Relaxed structures from a DFT study of these cases:
- the etch step (*Ge)(*GeF)(*Si)SiF + F2(g) → (*Ge)(*Si)SiF2 + *GeF2 (F2 breaking the Si-Ge dimer bond) on Si0.5Ge0.5(100)-(2×1), with one F on each dimer atom
- the etch step F2(g) → F (on a further Si) + F (on its neighbour Si and a further Ge), with the surface's Si-Ge parted (the first reaction of F2 near the Si-Ge dimer bond of (*Ge)(*GeF)(*Si)SiF) on Si0.5Ge0.5(100)-(2×1), with one F on each dimer atom

They can include metastable forms and reference structures, such as a clean host or a free molecule. Learned potentials proposed many of the starting structures, and made any amorphous part.

A slab (F10Ge28H16Si28), relaxed in r2SCAN+rVV10 with the first 32 atoms held:
82
Lattice="11.0667 0 0 0 11.0667 0 0 0 25" pbc="T T F"
H 3.598 0.842 6.015
H 9.121 0.841 6.005
H 4.704 1.916 6.021
H 10.257 1.954 6.036
H 0.807 3.582 6.037
H 6.372 3.599 6.016
H 1.93 4.685 6.029
H 7.483 4.721 6.046
H 9.133 6.326 6.044
H 3.584 6.371 6
H 4.724 7.489 6.036
H 10.237 7.505 6.044
H 0.831 9.102 6.049
H 6.342 9.119 6.042
H 1.928 10.234 6.016
H 7.467 10.225 6.018
Ge 2.767 0 6.959
Ge 8.3 0 6.959
Si 0 2.767 6.959
Ge 5.533 2.767 6.959
Ge 2.767 5.533 6.959
Si 8.3 5.533 6.959
Si 0 8.3 6.959
Si 5.533 8.3 6.959
Si 1.383 1.383 8.343
Ge 6.917 1.383 8.343
Si 4.15 4.15 8.343
Ge 9.683 4.15 8.343
Si 1.383 6.917 8.343
Si 6.917 6.917 8.343
Ge 4.15 9.683 8.343
Ge 9.683 9.683 8.343
Si 2.728 2.802 9.673
Si 0.045 5.518 9.702
Ge 5.541 5.529 9.724
Ge 2.756 8.279 9.74
Si 8.256 8.302 9.686
Si 5.543 11.051 9.716
Ge 0.004 0.04 9.762
Ge 8.327 2.746 9.785
Ge 4.116 1.386 11.003
Ge 9.655 6.9 10.996
Si 1.371 4.13 11.114
Si 6.936 4.162 11.081
Si 1.406 9.699 11.067
Si 9.71 1.398 11.209
Ge 4.172 6.924 11.21
Ge 6.897 9.662 11.157
Ge 5.536 2.775 12.399
Si 8.277 5.547 12.393
Ge 11.056 8.321 12.375
Si 2.775 11.05 12.39
Si 0.034 2.768 12.54
Ge 2.74 5.49 12.581
Si 5.539 8.305 12.641
Ge 8.327 11.061 12.602
Si 1.422 1.31 13.806
Ge 9.667 4.215 13.849
Ge 6.837 1.396 13.947
Ge 1.309 6.949 13.913
Si 6.966 6.857 13.879
Si 9.762 9.644 13.89
Si 4.108 9.757 13.873
Ge 4.212 4.116 13.961
Si 5.005 0.447 15.14
Ge 3.257 2.18 15.096
Ge 7.774 3.321 15.11
Si 6.05 5.089 15.138
Si 10.57 6.012 15.125
Ge 8.858 7.765 15.066
Ge 2.205 8.896 15.063
Si 0.464 10.634 15.06
F 5.367 0.075 16.645
F 5.697 5.464 16.644
F 10.916 5.611 16.625
F 0.106 11.055 16.555
F 2.753 2.562 16.719
F 8.242 2.944 16.744
F 8.527 8.2 16.73
F 2.499 8.501 16.743
F 4.803 8.295 16.787
F 6.224 8.315 16.781
